Crystal record: Ta2AlSe2 (R-3m)

Ta2AlSe2 was built from Ta2BSe2 (R-3m; itself a constructed crystal) by replacing B by Al.

We optimised the atoms and lattice with plane-wave r2SCAN+D3(BJ) in VASP, keeping the symmetry. We then ran RPA@r2SCAN (VASP) on the result. For comparison we relaxed it with rev-vdW-DF2 (VASP).

Computing times, on virtual CPUs of a shared Intel Xeon server
Method | k-points | One run
r2SCAN+D3(BJ) (VASP) | 11×11×11 | 5.3 min on 1 CPU
rev-vdW-DF2 (VASP) | 11×11×11 | 2.4 min on 1 CPU
r2SCAN-L (VASP) | 11×11×11 | 4.9 min on 1 CPU
LAK (VASP) | 11×11×11 | 7.6 min on 1 CPU
RPA@r2SCAN (VASP) | n/a | 41 min on 16 CPUs
One run is the wall time to compute the 5-atom cell from scratch, at fixed geometry with those k-points, plus any analysis of its bands, orbitals and charges, which differs between methods. The RPA's time for a cell covers about twenty starts of its program, on the primitive cell and several k-meshes, which count as one run.

The cell's proportions changed by 25% as it relaxed. A machine-learned potential finds that this structure, once disturbed, distorts and gains at least 7 meV per atom. The RPA's numerical error is about 5 meV per atom in a crystal with a clear gap and 15 in one without, or at times three times that, so it doesn't resolve smaller differences. The density of states is a broadened average over interpolated bands, and can be 20% or more from the value at the Fermi level itself.

The crystal is trigonal (R-3m). Its primitive cell in extended XYZ format, in Å:
5
Lattice="-3.2365 0 0 1.6182 -2.8029 0 1.6182 0.9343 10.7807" pbc="T T T"
Al 0 0 0
Se 0 0 6.929
Se 0 -1.869 3.852
Ta -1.618 -0.934 2.14
Ta 1.618 -0.934 8.641

Property | r2SCAN+D3(BJ) | rev-vdW-DF2 | RPA@r2SCAN
Formation energy (eV/atom) | −0.436 | −0.391 | −0.450
Volume per atom (Å³) | 19.56 | 19.70 | n/a
Density of states at E_F (states/eV per atom) | 0.44 | 0.47 | n/a

It has no band gap in r2SCAN+D3(BJ), and the states at the Fermi level are mainly Ta d.